Relaxed point defects in Ta2GaN (P63/mmc)

Each is one defect in a periodic cell, named by the atoms that it adds and removes. Nearby atoms may have rearranged, and its site needn't be the most stable one. Unless it was free, the lattice is the bulk crystal's, which may come from another functional.

One interstitial He atom (Ga6HeN6Ta12), relaxed in r2SCAN with the lattice free:
25
Lattice="-4.473 -2.5825 0 4.473 -2.5825 0 0 0 14.4975" pbc="T T T"
Ta -2.982 -1.722 1.211
Ta 0 -1.722 1.354
Ta 2.982 -1.722 1.354
He -2.982 -1.722 3.103
Ga -0.89 -2.929 3.676
Ga 1.491 -1.888 3.676
Ga -0.601 -0.347 3.676
Ta -2.982 -1.722 5.922
Ta 0 -1.722 5.95
Ta 2.982 -1.722 5.95
N -4.458 -2.574 7.301
N -1.506 -2.574 7.301
N 1.491 -2.6 7.301
Ta 0 -3.443 8.67
Ta -1.491 -0.861 8.67
Ta 1.491 -0.86 8.67
Ga -2.982 -1.722 10.868
Ga 0 -1.722 10.865
Ga 2.982 -1.722 10.865
Ta -0.006 -3.44 13.063
Ta -1.485 -0.857 13.063
Ta 1.491 -0.868 13.063
N -1.487 -2.584 14.439
N 1.491 -2.578 14.439
N -0.003 -0.002 14.439

Cu in place of one Ta atom (CuGa24N24Ta47), relaxed in r2SCAN:
96
Lattice="-8.8635 -5.1173 0 8.8635 -5.1173 0 0 0 14.4087" pbc="T T T"
N -4.438 -7.671 -0.001
N -1.482 -7.673 0.003
N 1.482 -7.673 0.003
N 4.438 -7.671 -0.001
N -5.906 -5.119 -0.001
N -2.962 -5.115 -0.001
N 0 -5.114 -0.001
N 2.962 -5.115 -0.001
N 5.906 -5.119 -0.001
N -1.476 -2.567 -0.001
N 1.476 -2.567 -0.001
N 0 -0.005 0.003
Ta -1.475 -9.381 1.387
Ta 1.475 -9.381 1.387
Ta -2.959 -6.82 1.391
Ta 0 -6.826 1.387
Ta 2.959 -6.82 1.391
Ta -4.435 -4.26 1.386
Ta -1.48 -4.269 1.386
Ta 1.48 -4.269 1.386
Ta 4.435 -4.26 1.386
Ta -2.949 -1.705 1.386
Ta 0 -1.711 1.391
Ta 2.949 -1.705 1.386
Ga -2.946 -8.526 3.601
Ga 0 -8.529 3.6
Ga 2.946 -8.526 3.601
Ga -7.394 -5.964 3.601
Ga -4.452 -5.958 3.594
Ga -1.476 -5.98 3.601
Ga 1.476 -5.98 3.601
Ga 4.452 -5.958 3.594
Ga 7.394 -5.964 3.601
Ga -2.955 -3.412 3.598
Ga 0 -3.435 3.594
Ga 2.955 -3.412 3.598
Ta -1.453 -9.368 5.83
Ta 1.453 -9.368 5.83
Ta 0 -6.851 5.83
Ta -2.986 -6.805 5.8
Ta 2.986 -6.805 5.8
Ta -4.446 -4.253 5.808
Ta -1.48 -4.283 5.808
Ta 1.48 -4.283 5.808
Ta 4.446 -4.253 5.808
Ta -2.937 -1.699 5.808
Ta 0 -1.742 5.8
Ta 2.937 -1.699 5.808
N -1.516 -7.654 7.142
N 1.516 -7.654 7.142
N 0 -0.045 7.142
N -5.907 -5.119 7.194
N -2.961 -5.105 7.196
N 0 -5.115 7.194
N 2.961 -5.105 7.196
N 5.907 -5.119 7.194
N -4.418 -2.559 7.196
N -1.485 -2.57 7.196
N 1.485 -2.57 7.196
N 4.418 -2.559 7.196
Ta -2.895 -8.51 8.57
Ta 2.895 -8.51 8.57
Ta -4.427 -5.973 8.59
Ta -1.464 -6.031 8.57
Ta 1.464 -6.031 8.57
Ta 4.427 -5.973 8.59
Ta -7.432 -5.928 8.57
Ta 7.432 -5.928 8.57
Ta -2.955 -3.412 8.588
Ta 0 -3.406 8.59
Ta 2.955 -3.412 8.588
Cu 0 -8.529 9.185
Ga -5.914 -6.817 10.792
Ga -2.914 -6.847 10.794
Ga 0 -6.793 10.837
Ga 2.914 -6.847 10.794
Ga 5.914 -6.817 10.792
Ga -7.36 -4.28 10.837
Ga -4.439 -4.264 10.792
Ga -1.474 -4.271 10.792
Ga 1.474 -4.271 10.792
Ga 4.439 -4.264 10.792
Ga 7.36 -4.28 10.837
Ga 0 -1.659 10.794
Ta 0 -8.529 13.015
Ta -4.429 -5.972 13.006
Ta -1.484 -5.964 13.028
Ta 1.484 -5.964 13.028
Ta 4.429 -5.972 13.006
Ta -5.9 -3.409 13.028
Ta -2.955 -3.412 13.01
Ta 0 -3.409 13.006
Ta 2.955 -3.412 13.01
Ta 5.9 -3.409 13.028
Ta -1.48 -0.862 13.028
Ta 1.48 -0.862 13.028

Cu in place of one Ga atom (CuGa23N24Ta48), relaxed in r2SCAN:
96
Lattice="-8.8635 -5.1173 0 8.8635 -5.1173 0 0 0 14.4087" pbc="T T T"
N -5.903 -5.121 -0.001
N -2.956 -5.114 0.002
N 0 -5.11 -0.001
N 2.956 -5.114 0.002
N 5.903 -5.121 -0.001
N -4.428 -2.559 0.002
N -1.48 -2.562 0.002
N 1.48 -2.562 0.002
N 4.428 -2.559 0.002
Ta -1.469 -9.377 1.367
Ta 1.469 -9.377 1.367
Ta -2.951 -6.825 1.385
Ta 0 -6.832 1.367
Ta 2.951 -6.825 1.385
Ta -4.431 -4.264 1.399
Ta -1.478 -4.264 1.399
Ta 1.478 -4.264 1.399
Ta 4.431 -4.264 1.399
Ta -2.955 -1.706 1.399
Ta 0 -1.702 1.385
Ta 2.955 -1.706 1.399
Ga -2.846 -8.534 3.602
Cu 0 -8.529 3.602
Ga 2.846 -8.534 3.602
Ga -1.419 -6.062 3.602
Ga 1.419 -6.062 3.602
Ga -4.42 -5.977 3.602
Ga 4.42 -5.977 3.602
Ga -7.437 -5.874 3.602
Ga 7.437 -5.874 3.602
Ga -2.955 -3.412 3.602
Ga 0 -3.398 3.602
Ga 2.955 -3.412 3.602
Ta -1.469 -9.377 5.838
Ta 1.469 -9.377 5.838
Ta -2.951 -6.825 5.819
Ta 0 -6.832 5.838
Ta 2.951 -6.825 5.819
Ta -4.431 -4.264 5.805
Ta -1.478 -4.264 5.805
Ta 1.478 -4.264 5.805
Ta 4.431 -4.264 5.805
Ta -2.955 -1.706 5.805
Ta 0 -1.702 5.819
Ta 2.955 -1.706 5.805
N -1.482 -7.673 7.219
N 1.482 -7.673 7.219
N -5.903 -5.121 7.205
N -2.956 -5.114 7.202
N 0 -5.11 7.205
N 2.956 -5.114 7.202
N 5.903 -5.121 7.205
N -4.428 -2.559 7.202
N -1.48 -2.562 7.202
N 1.48 -2.562 7.202
N 4.428 -2.559 7.202
N 0 -0.005 7.219
Ta 0 -8.529 8.604
Ta -7.382 -5.971 8.595
Ta -4.43 -5.971 8.594
Ta -1.476 -5.966 8.595
Ta 1.476 -5.966 8.595
Ta 4.43 -5.971 8.594
Ta 7.382 -5.971 8.595
Ta -5.906 -3.414 8.595
Ta -2.955 -3.412 8.595
Ta 0 -3.409 8.594
Ta 2.955 -3.412 8.595
Ta 5.906 -3.414 8.595
Ga -5.905 -6.824 10.807
Ga -2.952 -6.824 10.807
Ga 0 -6.819 10.807
Ga 2.952 -6.824 10.807
Ga 5.905 -6.824 10.807
Ga -7.382 -4.267 10.807
Ga -4.429 -4.267 10.807
Ga -1.476 -4.261 10.807
Ga 1.476 -4.261 10.807
Ga 4.429 -4.267 10.807
Ga 7.382 -4.267 10.807
Ga 0 -1.703 10.807
Ta 0 -8.529 13.01
Ta -7.382 -5.971 13.018
Ta -4.43 -5.971 13.019
Ta -1.476 -5.966 13.018
Ta 1.476 -5.966 13.018
Ta 4.43 -5.971 13.019
Ta 7.382 -5.971 13.018
Ta -5.906 -3.414 13.018
Ta -2.955 -3.412 13.018
Ta 0 -3.409 13.019
Ta 2.955 -3.412 13.018
Ta 5.906 -3.414 13.018
N -1.482 -7.673 14.394
N 1.482 -7.673 14.394
N 0 -0.005 14.394

Cu in place of one N atom (CuGa24N23Ta48), relaxed in r2SCAN:
96
Lattice="-8.8635 -5.1173 0 8.8635 -5.1173 0 0 0 14.4087" pbc="T T T"
N -1.492 -7.651 0
N 1.492 -7.651 0
N -5.88 -5.117 0
N -2.955 -5.117 0
N 0 -5.117 0
N 2.955 -5.117 0
N 5.88 -5.117 0
N -4.432 -2.559 0
N -1.492 -2.584 0
N 1.492 -2.584 0
N 4.432 -2.559 0
Cu 0 0 0
Ta 0 -6.852 1.393
Ta -2.987 -6.804 1.388
Ta 2.987 -6.804 1.388
Ta -1.478 -4.302 1.388
Ta 1.478 -4.302 1.388
Ta -4.399 -4.246 1.388
Ta 4.399 -4.246 1.388
Ta -2.93 -1.691 1.393
Ta 2.93 -1.691 1.393
Ta -7.275 -4.2 1.465
Ta 7.275 -4.2 1.465
Ta 0 -1.834 1.465
Ga 0 -8.536 3.613
Ga -4.45 -5.954 3.606
Ga -1.482 -5.994 3.606
Ga 1.482 -5.994 3.606
Ga 4.45 -5.954 3.606
Ga 0 -3.476 3.624
Ga -5.853 -3.379 3.624
Ga -2.932 -3.404 3.606
Ga 2.932 -3.404 3.606
Ga 5.853 -3.379 3.624
Ga -1.471 -0.849 3.613
Ga 1.471 -0.849 3.613
Ta -2.961 -6.821 5.819
Ta 0 -6.83 5.821
Ta 2.961 -6.821 5.819
Ta -7.383 -4.263 5.812
Ta -4.427 -4.26 5.819
Ta -1.476 -4.271 5.819
Ta 1.476 -4.271 5.819
Ta 4.427 -4.26 5.819
Ta 7.383 -4.263 5.812
Ta -2.948 -1.702 5.821
Ta 0 -1.709 5.812
Ta 2.948 -1.702 5.821
N -1.479 -7.673 7.204
N 1.479 -7.673 7.204
N -5.906 -5.117 7.204
N -2.955 -5.117 7.204
N 0 -5.117 7.204
N 2.955 -5.117 7.204
N 5.906 -5.117 7.204
N -4.432 -2.559 7.204
N -1.479 -2.561 7.204
N 1.479 -2.561 7.204
N 4.432 -2.559 7.204
N 0 0 7.204
Ta 0 -8.525 8.597
Ta -4.427 -5.975 8.59
Ta -1.476 -5.963 8.59
Ta 1.476 -5.963 8.59
Ta 4.427 -5.975 8.59
Ta -5.915 -3.415 8.588
Ta -2.961 -3.414 8.59
Ta 0 -3.404 8.588
Ta 2.961 -3.414 8.59
Ta 5.915 -3.415 8.588
Ta -1.48 -0.855 8.597
Ta 1.48 -0.855 8.597
Ga -2.932 -6.831 10.803
Ga 0 -6.759 10.784
Ga 2.932 -6.831 10.803
Ga -7.392 -4.268 10.796
Ga -4.45 -4.28 10.803
Ga 4.45 -4.28 10.803
Ga 7.392 -4.268 10.796
Ga -1.482 -4.241 10.803
Ga 1.482 -4.241 10.803
Ga -3.01 -1.738 10.784
Ga 0 -1.699 10.796
Ga 3.01 -1.738 10.784
Ta 0 -8.401 12.944
Ta -1.588 -0.917 12.944
Ta 1.588 -0.917 12.944
Ta -4.399 -5.988 13.021
Ta 4.399 -5.988 13.021
Ta -1.478 -5.933 13.021
Ta 1.478 -5.933 13.021
Ta -5.934 -3.426 13.016
Ta -2.987 -3.431 13.021
Ta 0 -3.383 13.016
Ta 2.987 -3.431 13.021
Ta 5.934 -3.426 13.016

Al in place of one Ta atom (AlGa24N24Ta47), relaxed in r2SCAN:
96
Lattice="-8.8635 -5.1173 0 8.8635 -5.1173 0 0 0 14.4087" pbc="T T T"
N -4.429 -7.674 0.002
N -1.474 -7.675 0.002
N 1.48 -7.675 0.002
N -8.861 -5.115 0.002
N -5.901 -5.118 0.002
N -2.952 -5.116 0.002
N 0.003 -5.11 0.002
N 2.958 -5.116 0.003
N 5.907 -5.119 0.002
N -4.429 -2.556 0.003
N -1.474 -2.557 0.002
N 1.479 -2.557 0.002
Ta -1.474 -9.38 1.389
Ta -5.906 -6.821 1.392
Ta -2.953 -6.821 1.391
Ta 0.003 -6.823 1.389
Ta 2.959 -6.821 1.391
Ta -7.384 -4.262 1.389
Ta -4.429 -4.263 1.392
Ta -1.474 -4.263 1.392
Ta 1.48 -4.263 1.392
Ta 4.435 -4.263 1.392
Ta -2.952 -1.704 1.392
Ta 0.003 -1.706 1.391
Ga -2.954 -8.525 3.604
Ga 0.003 -8.527 3.597
Ga 2.959 -8.525 3.604
Ga -4.422 -5.973 3.608
Ga -1.478 -5.969 3.604
Ga 1.483 -5.968 3.604
Ga 4.427 -5.973 3.608
Ga -2.952 -3.41 3.607
Ga 0.002 -3.402 3.608
Ga 2.957 -3.41 3.607
Ga -1.473 -0.854 3.604
Ga 1.478 -0.854 3.604
Ta -1.476 -9.381 5.809
Ta -5.905 -6.82 5.818
Ta -2.943 -6.827 5.831
Ta 0.003 -6.821 5.809
Ta 2.948 -6.827 5.831
Ta 5.91 -6.821 5.818
Ta -7.383 -4.263 5.809
Ta -4.429 -4.265 5.818
Ta -1.473 -4.262 5.818
Ta 1.478 -4.262 5.818
Ta 4.434 -4.265 5.818
Ta 0.002 -1.694 5.831
N 0.002 -10.177 7.22
N -1.426 -7.703 7.22
N 1.431 -7.703 7.22
N -5.912 -5.112 7.208
N -2.949 -5.115 7.208
N 0.003 -5.123 7.208
N 2.954 -5.115 7.208
N 5.917 -5.113 7.208
N -4.43 -2.56 7.208
N -1.477 -2.555 7.208
N 1.482 -2.555 7.208
N 4.435 -2.561 7.208
Al 0.002 -8.527 8.426
Ta -2.936 -8.519 8.603
Ta 2.942 -8.52 8.603
Ta -7.398 -5.96 8.603
Ta -4.433 -5.967 8.601
Ta -1.474 -5.986 8.603
Ta 1.479 -5.986 8.603
Ta 4.438 -5.966 8.601
Ta -2.952 -3.41 8.594
Ta 0.002 -3.415 8.601
Ta 2.957 -3.41 8.594
Ta -1.46 -0.842 8.603
Ga -1.429 -9.354 10.795
Ga 1.432 -9.353 10.795
Ga 0.002 -6.877 10.795
Ga -5.907 -6.818 10.809
Ga -2.916 -6.842 10.802
Ga 2.922 -6.842 10.802
Ga 5.912 -6.819 10.809
Ga -4.433 -4.265 10.809
Ga -1.472 -4.265 10.809
Ga 1.476 -4.265 10.809
Ga 4.437 -4.264 10.809
Ga 0.003 -1.663 10.802
Ta 0.003 -8.527 12.998
Ta -7.381 -5.971 13.026
Ta -4.427 -5.97 13.011
Ta -1.475 -5.965 13.026
Ta 1.481 -5.965 13.026
Ta 4.432 -5.97 13.011
Ta -5.903 -3.411 13.026
Ta -2.952 -3.41 13.023
Ta 0.003 -3.407 13.011
Ta 2.957 -3.41 13.023
Ta 5.909 -3.411 13.026
Ta -1.477 -0.853 13.026

Al in place of one Ga atom (AlGa23N24Ta48), relaxed in r2SCAN:
96
Lattice="-8.8635 -5.1173 0 8.8635 -5.1173 0 0 0 14.4087" pbc="T T T"
N -2.953 -5.118 0.002
N 2.953 -5.118 0.002
N -4.433 -2.559 0.002
N -1.477 -2.557 0.002
N 1.477 -2.557 0.002
N 4.433 -2.559 0.002
Ta -2.952 -6.825 1.392
Ta 0 -6.818 1.378
Ta 2.952 -6.825 1.392
Ta -7.382 -4.267 1.378
Ta -4.43 -4.266 1.392
Ta -1.477 -4.262 1.392
Ta 1.477 -4.262 1.392
Ta 4.43 -4.266 1.392
Ta 7.382 -4.267 1.378
Ta -2.957 -1.707 1.392
Ta 0 -1.702 1.392
Ta 2.957 -1.707 1.392
Al 0 -8.529 3.602
Ga -4.425 -5.974 3.602
Ga -1.46 -5.981 3.602
Ga 1.46 -5.981 3.602
Ga 4.425 -5.974 3.602
Ga -7.387 -5.95 3.602
Ga 7.387 -5.95 3.602
Ga -5.927 -3.421 3.602
Ga -2.955 -3.412 3.602
Ga 0 -3.404 3.602
Ga 2.955 -3.412 3.602
Ga 5.927 -3.421 3.602
Ta -2.952 -6.825 5.813
Ta 0 -6.818 5.826
Ta 2.952 -6.825 5.813
Ta -7.382 -4.267 5.826
Ta -4.43 -4.266 5.812
Ta -1.477 -4.262 5.812
Ta 1.477 -4.262 5.812
Ta 4.43 -4.266 5.812
Ta 7.382 -4.267 5.826
Ta -2.957 -1.707 5.812
Ta 0 -1.702 5.813
Ta 2.957 -1.707 5.812
N -1.479 -7.675 7.208
N 1.479 -7.675 7.208
N -5.904 -5.12 7.207
N -2.953 -5.118 7.202
N 0 -5.111 7.207
N 2.953 -5.118 7.202
N 5.904 -5.12 7.207
N -4.433 -2.559 7.202
N -1.477 -2.557 7.202
N 1.477 -2.557 7.202
N 4.433 -2.559 7.202
N 0 -0.002 7.208
Ta 0 -8.529 8.595
Ta -4.43 -5.971 8.594
Ta -1.477 -5.969 8.595
Ta 1.477 -5.969 8.595
Ta 4.43 -5.971 8.594
Ta -5.908 -3.412 8.595
Ta -2.955 -3.412 8.592
Ta 0 -3.41 8.594
Ta 2.955 -3.412 8.592
Ta 5.908 -3.412 8.595
Ta -1.478 -0.853 8.595
Ta 1.478 -0.853 8.595
Ga -2.953 -6.824 10.807
Ga 0 -6.823 10.807
Ga 2.953 -6.824 10.807
Ga -7.386 -4.265 10.807
Ga -4.429 -4.266 10.807
Ga -1.478 -4.262 10.807
Ga 1.478 -4.262 10.807
Ga 4.429 -4.266 10.807
Ga 7.386 -4.265 10.807
Ga -2.957 -1.707 10.807
Ga 0 -1.704 10.807
Ga 2.957 -1.707 10.807
Ta 0 -8.529 13.018
Ta -4.43 -5.971 13.019
Ta -1.477 -5.969 13.018
Ta 1.477 -5.969 13.018
Ta 4.43 -5.971 13.019
Ta -5.908 -3.412 13.018
Ta -2.955 -3.412 13.021
Ta 0 -3.41 13.019
Ta 2.955 -3.412 13.021
Ta 5.908 -3.412 13.018
Ta -1.478 -0.853 13.018
Ta 1.478 -0.853 13.018
N -1.479 -7.675 14.405
N 1.479 -7.675 14.405
N -5.904 -5.12 14.406
N 0 -5.111 14.406
N 5.904 -5.12 14.406
N 0 -0.002 14.405

Al in place of one N atom (AlGa24N23Ta48), relaxed in r2SCAN:
96
Lattice="-8.8635 -5.1173 0 8.8635 -5.1173 0 0 0 14.4087" pbc="T T T"
N 1.432 -7.763 0.041
N -6.01 -5.113 0.041
N -2.97 -5.118 0
N -0.011 -5.136 0.007
N 2.946 -5.13 0
Al -8.423 -4.869 0.03
N 4.41 -2.558 0.008
Ta -0.004 -6.87 1.384
Ta -2.986 -6.813 1.385
Ta 2.996 -6.796 1.382
Ta -1.483 -4.296 1.39
Ta 1.47 -4.297 1.385
Ta 4.403 -4.253 1.39
Ta 7.303 -4.252 1.376
Ta -4.388 -4.242 1.382
Ta -0.033 -1.787 1.379
Ta -2.959 -1.708 1.391
Ta 2.911 -1.686 1.384
Ta -7.155 -4.13 1.867
Ga -2.991 -8.501 3.606
Ga -0.135 -8.502 3.646
Ga -1.486 -5.985 3.603
Ga 1.477 -6.046 3.608
Ga -4.498 -5.933 3.608
Ga 4.455 -5.926 3.611
Ga 0.006 -3.458 3.606
Ga -2.905 -3.414 3.611
Ga 2.937 -3.412 3.603
Ga 1.433 -0.983 3.647
Ga -1.452 -0.838 3.598
Ga -5.661 -3.268 3.701
Ta -7.377 -4.259 5.735
Ta -5.908 -6.823 5.831
Ta -2.96 -6.824 5.816
Ta 0.001 -6.823 5.831
Ta 2.964 -6.8 5.846
Ta -4.408 -4.268 5.846
Ta -1.47 -4.271 5.813
Ta 1.474 -4.268 5.816
Ta 4.429 -4.255 5.813
Ta 7.375 -4.27 5.832
Ta -2.942 -1.698 5.821
Ta -0.01 -1.713 5.832
N -4.43 -7.675 7.207
N -1.478 -7.672 7.207
N 1.474 -7.693 7.193
N -8.837 -5.102 7.195
N -5.926 -5.112 7.194
N -2.94 -5.116 7.208
N 0.002 -5.117 7.207
N 2.963 -5.106 7.208
N 5.893 -5.118 7.208
N -4.424 -2.554 7.207
N -1.486 -2.573 7.208
N 1.48 -2.561 7.207
Ta -2.951 -8.529 8.583
Ta -0.003 -8.525 8.608
Ta -4.427 -5.966 8.577
Ta -1.483 -5.96 8.588
Ta 1.483 -5.969 8.577
Ta 4.431 -5.98 8.601
Ta -5.91 -3.412 8.577
Ta -2.963 -3.408 8.601
Ta 0.002 -3.409 8.583
Ta 2.96 -3.422 8.587
Ta -1.479 -0.853 8.573
Ta 1.479 -0.858 8.609
Ga 1.489 -9.373 10.767
Ga -5.786 -6.887 10.755
Ga -2.935 -6.822 10.799
Ga 2.926 -6.847 10.812
Ga 0.006 -6.688 10.756
Ga -4.467 -4.277 10.812
Ga 4.448 -4.291 10.798
Ga 7.343 -4.325 10.776
Ga -1.492 -4.237 10.798
Ga 1.488 -4.247 10.799
Ga -2.955 -1.706 10.817
Ga -0.076 -1.714 10.776
Ta -0.1 -8.342 12.794
Ta 1.591 -1.033 12.787
Ta -2.959 -8.522 13.003
Ta -4.429 -5.98 13.045
Ta 1.47 -5.963 13.044
Ta 4.422 -5.99 13.015
Ta -1.501 -5.897 13.014
Ta -5.986 -3.456 13.046
Ta 3.006 -3.468 13.015
Ta -2.977 -3.41 13.015
Ta 0.004 -3.419 13.003
Ta -1.466 -0.846 13.079
N -1.512 -7.635 14.383
N 5.874 -5.112 14.402
N -4.455 -2.572 14.393
N -1.49 -2.592 14.403
N 1.495 -2.609 14.382

Ge in place of one Ta atom (Ga24GeN24Ta47), relaxed in r2SCAN:
96
Lattice="-8.8635 -5.1173 0 8.8635 -5.1173 0 0 0 14.4087" pbc="T T T"
N -4.438 -7.659 0.008
N 4.444 -7.659 0.008
N -5.904 -5.117 0.003
N -2.969 -5.115 0.008
N 0.003 -5.113 0.003
N 2.975 -5.115 0.008
N 5.91 -5.117 0.003
N -1.466 -2.573 0.008
N 1.472 -2.573 0.008
Ta -1.469 -9.377 1.387
Ta 1.475 -9.377 1.387
Ta -5.913 -6.82 1.388
Ta -2.952 -6.822 1.394
Ta 0.003 -6.828 1.387
Ta 2.957 -6.822 1.394
Ta -4.434 -4.258 1.388
Ta -1.476 -4.269 1.388
Ta 1.482 -4.269 1.388
Ta 4.439 -4.258 1.388
Ta -2.945 -1.703 1.388
Ta 0.003 -1.704 1.394
Ga -2.945 -8.53 3.597
Ga 0.003 -8.527 3.601
Ga -7.384 -5.962 3.597
Ga -4.457 -5.953 3.586
Ga -1.469 -5.973 3.597
Ga 1.474 -5.973 3.597
Ga 4.462 -5.953 3.586
Ga 7.39 -5.961 3.597
Ga -5.913 -3.413 3.597
Ga -2.952 -3.41 3.596
Ga 0.002 -3.442 3.586
Ga 2.957 -3.41 3.596
Ta -1.459 -9.371 5.821
Ta 1.464 -9.371 5.821
Ta -3.001 -6.793 5.766
Ta 0.002 -6.84 5.821
Ta 3.007 -6.793 5.766
Ta -4.44 -4.25 5.809
Ta -1.48 -4.279 5.809
Ta 1.485 -4.279 5.809
Ta 4.446 -4.25 5.809
Ta 0.003 -1.761 5.765
Ta -2.935 -1.701 5.809
Ta 2.941 -1.701 5.809
N -1.558 -7.627 7.082
N 1.563 -7.627 7.082
N 0.003 -0.094 7.082
N -4.424 -7.679 7.203
N -5.899 -5.12 7.19
N -2.945 -5.118 7.203
N 0.003 -5.107 7.19
N 2.951 -5.118 7.203
N 5.904 -5.12 7.191
N -4.434 -2.562 7.203
N -1.476 -2.55 7.203
N 1.481 -2.55 7.203
Ta -2.861 -8.507 8.561
Ta 2.866 -8.508 8.561
Ta -1.446 -6.057 8.562
Ta 1.451 -6.058 8.561
Ta -4.419 -5.975 8.592
Ta 4.424 -5.975 8.592
Ta -7.446 -5.9 8.561
Ta 7.452 -5.9 8.561
Ta -2.952 -3.41 8.569
Ta 0.003 -3.398 8.592
Ta 2.957 -3.41 8.569
Ge 0.002 -8.528 9.331
Ga -2.884 -6.861 10.801
Ga 2.888 -6.861 10.801
Ga -4.374 -4.264 10.789
Ga 4.377 -4.263 10.789
Ga -1.502 -4.216 10.789
Ga 1.506 -4.215 10.789
Ga -2.98 -1.754 10.789
Ga 2.984 -1.752 10.789
Ga 0.002 -1.625 10.801
Ga 0.003 -6.538 10.904
Ga -7.137 -4.405 10.905
Ga 7.139 -4.407 10.904
Ta -2.967 -8.518 13.048
Ta 0.003 -8.527 12.955
Ta -4.428 -5.969 13.003
Ta -1.49 -5.96 13.048
Ta 1.496 -5.959 13.048
Ta 4.434 -5.969 13.002
Ta -5.89 -3.401 13.048
Ta -2.952 -3.41 13.03
Ta 0.003 -3.408 13.003
Ta 2.957 -3.41 13.03
Ta -1.474 -0.869 13.048
Ta 1.48 -0.869 13.048
N 0.003 -10.22 14.401
N -1.463 -7.681 14.401
N 1.469 -7.681 14.4

Ge in place of one Ga atom (Ga23GeN24Ta48), relaxed in r2SCAN:
96
Lattice="-8.8635 -5.1173 0 8.8635 -5.1173 0 0 0 14.4087" pbc="T T T"
N 0 -10.234 0.011
N -1.476 -7.677 0.011
N 1.476 -7.677 0.011
N -5.919 -5.112 0.007
N 0 -5.128 0.007
N 5.919 -5.112 0.007
Ta -1.467 -9.376 1.413
Ta 1.467 -9.376 1.413
Ta -2.963 -6.818 1.389
Ta 0 -6.834 1.413
Ta 2.963 -6.818 1.389
Ta -4.436 -4.263 1.386
Ta -1.477 -4.269 1.386
Ta 1.477 -4.269 1.386
Ta 4.436 -4.263 1.386
Ta -2.951 -1.703 1.386
Ta 0 -1.715 1.389
Ta 2.951 -1.703 1.386
Ge 0 -8.529 3.602
Ga -4.45 -5.96 3.602
Ga 4.45 -5.96 3.602
Ga -1.519 -5.939 3.602
Ga 1.519 -5.939 3.602
Ga -5.861 -3.391 3.602
Ga -2.955 -3.412 3.602
Ga 0 -3.433 3.602
Ga 2.955 -3.412 3.602
Ga 5.861 -3.391 3.602
Ga -1.483 -0.905 3.602
Ga 1.483 -0.905 3.602
Ta -1.467 -9.376 5.792
Ta 1.467 -9.376 5.792
Ta -2.963 -6.818 5.816
Ta 0 -6.834 5.792
Ta 2.963 -6.818 5.816
Ta -4.436 -4.263 5.818
Ta -1.477 -4.269 5.818
Ta 1.477 -4.269 5.818
Ta 4.436 -4.263 5.818
Ta -2.951 -1.703 5.818
Ta 0 -1.715 5.816
Ta 2.951 -1.703 5.818
N 0 -10.234 7.194
N -1.476 -7.677 7.194
N 1.476 -7.677 7.194
N -5.919 -5.112 7.197
N -2.956 -5.116 7.206
N 0 -5.128 7.197
N 2.956 -5.116 7.206
N 5.919 -5.112 7.197
N -4.43 -2.558 7.206
N -1.478 -2.56 7.206
N 1.478 -2.56 7.206
N 4.43 -2.558 7.206
Ta -2.953 -8.528 8.591
Ta 0 -8.529 8.587
Ta 2.953 -8.528 8.591
Ta -4.434 -5.969 8.592
Ta -1.477 -5.972 8.591
Ta 1.477 -5.972 8.591
Ta 4.434 -5.969 8.592
Ta -2.955 -3.412 8.595
Ta 0 -3.414 8.592
Ta 2.955 -3.412 8.595
Ta -1.475 -0.852 8.591
Ta 1.475 -0.852 8.591
Ga -1.475 -9.38 10.807
Ga 1.475 -9.38 10.807
Ga -2.958 -6.821 10.807
Ga 0 -6.826 10.807
Ga 2.958 -6.821 10.807
Ga -4.435 -4.263 10.807
Ga -1.477 -4.268 10.807
Ga 1.477 -4.268 10.807
Ga 4.435 -4.263 10.807
Ga -2.951 -1.704 10.807
Ga 0 -1.71 10.807
Ga 2.951 -1.704 10.807
Ta -2.953 -8.528 13.022
Ta 0 -8.529 13.026
Ta 2.953 -8.528 13.022
Ta -4.434 -5.969 13.021
Ta -1.477 -5.972 13.022
Ta 1.477 -5.972 13.022
Ta 4.434 -5.969 13.021
Ta -2.955 -3.412 13.018
Ta 0 -3.414 13.021
Ta 2.955 -3.412 13.018
Ta -1.475 -0.852 13.022
Ta 1.475 -0.852 13.022
N -2.956 -5.116 14.407
N 2.956 -5.116 14.407
N -4.43 -2.558 14.407
N -1.478 -2.56 14.407
N 1.478 -2.56 14.407
N 4.43 -2.558 14.407
